Relaxed crystal structures

ScZrBi2 (R-3m), relaxed in r2SCAN+rVV10:
{"group": "R-3m", "cell": {"a": 4.195, "c": 20.871}, "sites": [["Sc", "3a", 0, 0, 0], ["Zr", "3b", 0, 0, 0.5], ["Bi", "6c", 0, 0, 0.2511]]}

ScMgBi2 (P-3m1), relaxed in r2SCAN+rVV10:
{"group": "P-3m1", "cell": {"a": 4.253, "c": 6.981}, "sites": [["Sc", "1a", 0, 0, 0], ["Mg", "1b", 0, 0, 0.5], ["Bi", "2d", "1/3", "2/3", 0.2467]]}

ErScBi2 (P-3m1), relaxed in r2SCAN+rVV10:
{"group": "P-3m1", "cell": {"a": 4.306, "c": 7.237}, "sites": [["Sc", "1a", 0, 0, 0], ["Er", "1b", 0, 0, 0.5], ["Bi", "2d", "1/3", "2/3", 0.2386]]}

ScZrBi2 (P-3m1), relaxed in r2SCAN+rVV10:
{"group": "P-3m1", "cell": {"a": 4.24, "c": 6.936}, "sites": [["Sc", "1a", 0, 0, 0], ["Zr", "1b", 0, 0, 0.5], ["Bi", "2d", "1/3", "2/3", 0.2472]]}

ScNbBi2 (P-3m1), relaxed in r2SCAN+rVV10:
{"group": "P-3m1", "cell": {"a": 4.205, "c": 6.723}, "sites": [["Sc", "1a", 0, 0, 0], ["Nb", "1b", 0, 0, 0.5], ["Bi", "2d", "1/3", "2/3", 0.2551]]}

ScNbBi2 (Pmma), relaxed in r2SCAN+rVV10:
{"group": "Pmma", "cell": {"a": 6.662, "b": 4.209, "c": 7.382}, "sites": [["Sc", "2a", 0, 0, 0], ["Nb", "2d", 0, 0.5, 0.5], ["Bi", "2e", 0.25, 0, 0.3358], ["Bi", "2f", 0.25, 0.5, 0.8286]]}

SrBi (P-62m), no spin, relaxed in r2SCAN+rVV10:
{"group": "P-62m", "cell": {"a": 8.959, "c": 6.759}, "sites": [["Sr", "3f", 0.3285, 0, 0], ["Sr", "3g", 0.6583, 0, 0.5], ["Bi", "2e", 0, 0, 0.2691], ["Bi", "4h", "1/3", "2/3", 0.2433]]}

CaZrBi2 (P-3m1), relaxed in r2SCAN+rVV10:
{"group": "P-3m1", "cell": {"a": 4.265, "c": 7.645}, "sites": [["Zr", "1a", 0, 0, 0], ["Ca", "1b", 0, 0, 0.5], ["Bi", "2d", "1/3", "2/3", 0.2285]]}

LuZrBi2 (P-3m1), relaxed in r2SCAN+rVV10:
{"group": "P-3m1", "cell": {"a": 4.296, "c": 7.075}, "sites": [["Zr", "1a", 0, 0, 0], ["Lu", "1b", 0, 0, 0.5], ["Bi", "2d", "1/3", "2/3", 0.244]]}

ScHfBi2 (P-3m1), relaxed in r2SCAN+rVV10:
{"group": "P-3m1", "cell": {"a": 4.257, "c": 6.8}, "sites": [["Sc", "1a", 0, 0, 0], ["Hf", "1b", 0, 0, 0.5], ["Bi", "2d", "1/3", "2/3", 0.2509]]}

MgHfBi2 (P-3m1), relaxed in r2SCAN:
{"group": "P-3m1", "cell": {"a": 4.242, "c": 6.984}, "sites": [["Hf", "1a", 0, 0, 0], ["Mg", "1b", 0, 0, 0.5], ["Bi", "2d", "1/3", "2/3", 0.2484]]}

ScZrBi2 (Pmma), relaxed in r2SCAN+rVV10:
{"group": "Pmma", "cell": {"a": 6.823, "b": 4.271, "c": 7.445}, "sites": [["Sc", "2a", 0, 0, 0], ["Zr", "2d", 0, 0.5, 0.5], ["Bi", "2e", 0.25, 0, 0.3295], ["Bi", "2f", 0.25, 0.5, 0.8345]]}

ScZrBi2 (P-6m2), relaxed in r2SCAN+rVV10:
{"group": "P-6m2", "cell": {"a": 4.24, "c": 13.77}, "sites": [["Zr", "2h", "1/3", "2/3", 0.1242], ["Sc", "2i", "2/3", "1/3", 0.3722], ["Bi", "1e", "2/3", "1/3", 0], ["Bi", "1d", "1/3", "2/3", 0.5], ["Bi", "2g", 0, 0, 0.2503]]}

ScZrBi2 (Pnnm), relaxed in r2SCAN+rVV10:
{"group": "Pnnm", "cell": {"a": 6.866, "b": 7.418, "c": 4.253}, "sites": [["Sc", "2a", 0, 0, 0], ["Zr", "2d", 0, 0.5, 0.5], ["Bi", "4g", 0.2504, 0.3324, 0]]}
